Relaxed structures: Sn(100) on TaN-ended Ta2N(−12−11) (ε-Fe2N structure)

The metal film is strained to fit the substrate, and the learned potential PET-MAD placed it. DFT then relaxed the substrate's upper half and the film's two nearest planes, with the rest of the film rigid.

The strained film alone (48 Sn atoms), relaxed in r2SCAN+rVV10:
48
Lattice="5.7922 7.0747 0 -8.6411 7.0747 0 0 0 30.5818" pbc="T T F"
Sn 4.356 7.893 15.386
Sn -4.716 10.038 15.382
Sn 0.042 11.448 15.433
Sn -0.38 6.504 15.494
Sn 0.485 3.182 16.171
Sn -2.319 4.158 16.192
Sn 2.456 5.55 16.175
Sn -3.818 6.728 16.157
Sn -6.654 7.698 16.178
Sn 1.55 8.844 16.162
Sn -1.869 9.123 16.175
Sn -2.802 12.381 16.153
Sn 4.441 8.015 18.419
Sn -4.79 9.939 18.409
Sn 0.143 11.541 18.439
Sn -0.482 6.402 18.522
Sn 0.593 3.284 19.113
Sn -2.405 4.037 19.131
Sn 2.547 5.653 19.121
Sn -3.739 6.835 19.109
Sn -6.724 7.592 19.12
Sn 1.451 8.744 19.119
Sn -1.803 9.22 19.125
Sn -2.874 12.296 19.113
Sn -1.03 1.319 22.06
Sn -2.707 3.677 22.06
Sn 0.901 3.677 22.06
Sn -5.35 4.856 22.06
Sn -0.776 6.036 22.06
Sn 2.832 6.036 22.06
Sn -7.028 7.215 22.06
Sn -3.419 7.215 22.06
Sn 1.154 8.394 22.06
Sn -5.097 9.573 22.06
Sn -1.489 9.573 22.06
Sn -3.166 11.931 22.06
Sn 0.419 3.088 24.994
Sn -2.225 4.267 24.994
Sn 2.349 5.446 24.994
Sn -3.902 6.625 24.994
Sn -0.294 6.625 24.994
Sn -6.545 7.804 24.994
Sn 4.28 7.804 24.994
Sn -1.971 8.983 24.994
Sn 1.637 8.983 24.994
Sn -4.614 10.163 24.994
Sn -0.041 11.342 24.994
Sn -2.684 12.521 24.994

The substrate's slab alone (24 N and 48 Ta atoms), relaxed in r2SCAN+rVV10:
72
Lattice="5.7922 7.0747 0 -8.6411 7.0747 0 0 0 30.5818" pbc="T T F"
N -0.527 0.43 5.5
N -1.951 7.505 5.5
N -0.261 4.167 6.297
Ta -7.742 6.339 6.347
Ta -0.525 6.339 6.347
N -5.561 6.509 6.298
N 1.656 6.509 6.298
N -1.685 11.241 6.297
Ta -2.348 4.039 6.504
Ta -5.846 8.58 6.499
Ta 1.37 8.58 6.499
Ta -3.772 11.113 6.504
Ta -0.062 2.023 6.606
Ta -3.421 6.739 6.606
Ta 3.796 6.739 6.606
Ta -1.487 9.098 6.606
Ta -5.412 4.431 6.736
Ta 1.805 4.431 6.736
N -5.324 10.266 7.623
N 1.892 10.266 7.623
Ta -2.381 1.95 8.574
Ta -0.414 4.303 8.619
Ta -5.725 6.631 8.619
Ta 1.492 6.631 8.619
Ta -3.805 9.024 8.574
Ta -1.838 11.378 8.619
N -0.253 2.177 8.788
N -3.608 6.893 8.788
N 3.608 6.893 8.788
N -1.678 9.251 8.788
Ta -0.047 0.038 8.975
Ta 1.884 2.397 8.974
Ta -3.403 4.754 8.974
Ta 3.814 4.754 8.974
Ta -1.471 7.113 8.975
Ta 0.46 9.472 8.974
N -7.213 5.905 9.959
N 0.004 5.905 9.959
Ta -0.452 2.338 10.933
Ta -5.747 4.704 10.924
Ta 1.47 4.704 10.924
Ta -3.807 7.055 10.933
Ta 3.41 7.055 10.933
Ta -1.876 9.412 10.933
N 1.69 2.588 11.161
N -3.629 4.906 11.161
N 3.587 4.906 11.161
N 0.265 9.663 11.161
Ta -3.387 2.772 11.309
Ta -1.484 5.171 11.288
Ta -6.787 7.508 11.289
Ta 0.429 7.508 11.289
Ta -4.811 9.847 11.309
Ta -2.909 12.245 11.288
N -3.304 8.611 12.316
N 3.912 8.611 12.316
Ta -1.786 7.37 13.18
Ta 5.431 7.369 13.18
Ta 1.486 2.688 13.253
Ta -3.767 5.086 13.253
Ta 3.45 5.086 13.253
Ta 0.062 9.762 13.253
Ta -1.372 3.214 13.462
Ta -6.682 5.47 13.458
Ta 0.535 5.47 13.458
Ta -4.846 7.783 13.465
Ta 2.37 7.783 13.465
Ta -2.796 10.288 13.462
N -1.635 5.28 13.637
N -6.924 7.634 13.636
N 0.293 7.634 13.636
N -3.059 12.355 13.637

The strained film alone (48 Sn atoms), relaxed in r2SCAN+rVV10:
48
Lattice="5.7922 7.0747 0 -8.6411 7.0747 0 0 0 30.5818" pbc="T T F"
Sn -0.095 3.932 15.64
Sn -3.338 4.377 15.625
Sn 1.836 6.29 15.64
Sn -1.408 6.735 15.625
Sn -4.415 7.469 15.64
Sn -7.659 7.914 15.625
Sn 3.767 8.648 15.64
Sn 0.523 9.093 15.625
Sn -2.485 9.828 15.64
Sn -5.728 10.272 15.625
Sn -0.554 12.186 15.64
Sn -3.798 12.631 15.625
Sn -0.172 3.836 18.586
Sn -3.27 4.46 18.577
Sn 1.759 6.195 18.586
Sn -1.339 6.819 18.577
Sn -4.493 7.374 18.586
Sn -7.59 7.998 18.577
Sn 3.689 8.553 18.586
Sn 0.592 9.177 18.577
Sn -2.562 9.732 18.586
Sn -5.659 10.356 18.577
Sn -0.631 12.09 18.586
Sn -3.729 12.714 18.577
Sn -1.848 1.788 21.603
Sn -3.526 4.147 21.603
Sn 0.083 4.147 21.603
Sn -6.169 5.326 21.603
Sn -1.595 6.505 21.603
Sn 2.013 6.505 21.603
Sn -7.846 7.684 21.603
Sn -4.238 7.684 21.603
Sn 0.336 8.863 21.603
Sn -5.916 10.042 21.603
Sn -2.307 10.042 21.603
Sn -3.985 12.4 21.603
Sn -0.4 3.557 24.537
Sn -3.043 4.736 24.537
Sn 1.531 5.915 24.537
Sn -4.721 7.095 24.537
Sn -1.112 7.095 24.537
Sn -7.364 8.274 24.537
Sn 3.461 8.274 24.537
Sn -2.79 9.453 24.537
Sn 0.818 9.453 24.537
Sn -5.433 10.632 24.537
Sn -0.859 11.811 24.537
Sn -3.502 12.99 24.537
